Relaxed structures: AuSnSb

Films of AuSnSb with (001) faces were cut to different thicknesses. Each has the bulk's composition, and bare surfaces. Indices refer to the conventional cell of the ordered crystal (P213). The in-plane lattice was held at the bulk's, and all atoms relaxed.

The (001) surface of AuSnSb (P213), 6.6 Å film, relaxed in r2SCAN (doubtful: the cells may differ in a second way, such as a distortion that only some of them made, so their differences needn't come from the stated change):
12
Lattice="6.6875 0 0 0 6.6875 0 0 0 18.0208" pbc="T T F"
Sb 4.354 5.743 6.619
Sn 5.819 2.394 6.988
Au 0.039 6.67 7.534
Au 3.455 3.419 7.579
Sn 2.557 0.903 7.817
Sb 0.977 4.277 8.024
Sb 5.71 0.933 9.997
Sn 4.13 4.246 10.203
Au 3.233 0.076 10.442
Au 6.648 3.326 10.487
Sn 0.869 5.738 11.033
Sb 2.333 2.399 11.402

The (001) surface of AuSnSb (P213), 6.6 Å film, relaxed in PBEsol (doubtful: the cells may differ in a second way, such as a distortion that only some of them made, so their differences needn't come from the stated change):
12
Lattice="6.6357 0 0 0 6.6357 0 0 0 18.0208" pbc="T T F"
Sb 4.331 5.711 6.678
Sn 5.789 2.37 6.955
Au 3.442 3.382 7.565
Au 0.04 6.62 7.601
Sn 2.53 0.909 7.877
Sb 0.986 4.233 8.016
Sb 5.65 0.915 10.005
Sn 4.106 4.227 10.144
Au 6.596 3.302 10.42
Au 3.194 0.064 10.456
Sn 0.847 5.688 11.066
Sb 2.305 2.393 11.343

The (001) surface of AuSnSb (P213), 10.0 Å film, relaxed in r2SCAN:
18
Lattice="6.6875 0 0 0 6.6875 0 0 0 21.3387" pbc="T T F"
Sn 5.699 1.462 6.688
Sb 4.326 4.893 6.71
Au 3.375 2.507 7.588
Au 0.009 5.825 7.702
Sb 0.844 3.318 7.959
Sn 2.54 0.002 8.079
Sn 4.219 4.242 9.819
Sb 5.786 0.845 9.858
Au 6.686 3.356 10.604
Au 3.342 6.675 10.735
Sb 2.442 2.498 11.48
Sn 0.875 5.79 11.52
Sn 5.883 3.342 13.26
Sb 4.188 0.026 13.38
Au 3.353 4.207 13.636
Au 0.032 0.837 13.75
Sb 0.982 5.138 14.628
Sn 2.355 1.882 14.651

The (001) surface of AuSnSb (P213), 10.0 Å film, relaxed in PBEsol:
18
Lattice="6.6357 0 0 0 6.6357 0 0 0 21.3387" pbc="T T F"
Sn 5.63 1.298 6.635
Sb 4.303 4.768 6.721
Au 3.396 2.396 7.683
Sb 0.85 3.162 7.918
Au 6.618 5.671 7.856
Sn 2.516 6.541 8.135
Sb 5.709 0.872 9.81
Sn 4.177 4.178 9.822
Au 0.025 3.356 10.553
Au 3.343 6.598 10.786
Sb 2.391 2.446 11.529
Sn 0.859 5.776 11.517
Sn 5.834 3.413 13.203
Sb 4.168 0.156 13.421
Au 3.3 4.282 13.482
Au 0.078 0.922 13.656
Sb 0.985 5.186 14.617
Sn 2.312 2.02 14.704

The (001) surface of AuSnSb (P213), 13.3 Å film, relaxed in r2SCAN:
24
Lattice="6.6875 0 0 0 6.6875 0 0 0 24.6566" pbc="T T F"
Sb 4.3 5.319 6.792
Sn 5.76 1.904 6.956
Au 0.093 6.192 7.374
Au 3.351 2.913 7.481
Sn 2.488 0.462 8.074
Sb 0.909 3.797 8.072
Sn 4.322 4.737 9.821
Sb 5.697 1.342 9.908
Au 3.251 0.406 10.745
Au 0.064 3.76 10.713
Sb 2.604 2.991 11.376
Sn 0.752 6.303 11.427
Sn 5.935 2.959 13.229
Sb 4.084 6.335 13.28
Au 6.623 0.416 13.944
Au 3.437 3.75 13.912
Sb 0.991 4.686 14.749
Sn 2.366 1.393 14.836
Sb 5.778 0.453 16.584
Sn 4.2 3.806 16.583
Au 3.337 6.257 17.176
Au 6.595 2.848 17.283
Sn 0.928 5.248 17.701
Sb 2.387 1.975 17.864

The (001) surface of AuSnSb (P213), 13.3 Å film, relaxed in PBEsol:
24
Lattice="6.6357 0 0 0 6.6357 0 0 0 24.6566" pbc="T T F"
Sn 5.67 1.943 6.768
Sb 4.273 5.316 6.8
Au 3.341 2.944 7.629
Au 0.011 6.235 7.652
Sn 2.472 0.478 8.142
Sb 0.856 3.771 8.087
Sb 5.652 1.298 9.827
Sn 4.296 4.657 9.839
Au 0.071 3.675 10.715
Au 3.24 0.358 10.771
Sb 2.577 2.917 11.391
Sn 0.73 6.223 11.432
Sn 5.905 2.905 13.224
Sb 4.059 6.235 13.266
Au 6.565 0.357 13.941
Au 3.396 3.676 13.885
Sn 2.34 1.339 14.818
Sb 0.984 4.615 14.83
Sn 4.164 3.796 16.515
Sb 5.78 0.453 16.569
Au 6.625 2.917 17.005
Au 3.294 6.262 17.028
Sb 2.362 1.999 17.857
Sn 0.965 5.261 17.889
